Relaxed structures from a DFT study of these cases:
- cleavage on the (100) plane of PbTe (Fm-3m)
- the (100) surface of PbTe (Fm-3m); cut between atomic planes 3.27 Å apart, with Pb and Te outermost on both sides

They can include metastable forms, forms that only their symmetry keeps from distorting, and reference structures, such as a clean host or a free molecule. Many lattices were held, and may come from another functional. Learned potentials proposed many of the starting structures, and made any amorphous part.

The crystal (PbTe), relaxed in r2SCAN with the lattice free:
{"group": "Fm-3m", "cell": {"a": 6.535}, "sites": [["Pb", "4a", 0, 0, 0], ["Te", "4b", 0, 0, 0.5]]}

A slab (5 Pb and 5 Te atoms), relaxed in r2SCAN with the first 2 atoms held:
10
Lattice="4.6211 0 0 0 4.6211 0 0 0 25.6" pbc="T T F"
Te 0 0 12.785
Pb 2.311 2.311 12.785
Te 4.603 0.003 6.271
Pb 2.357 2.315 6.425
Pb 4.61 0.007 9.414
Te 2.296 2.315 9.499
Te 2.336 2.318 16.069
Pb 0.007 4.597 16.154
Pb 2.265 2.245 19.14
Te 0.039 0.023 19.306

The crystal (PbTe), relaxed in PBEsol with the lattice free:
{"group": "Fm-3m", "cell": {"a": 6.445}, "sites": [["Pb", "4a", 0, 0, 0], ["Te", "4b", 0, 0, 0.5]]}
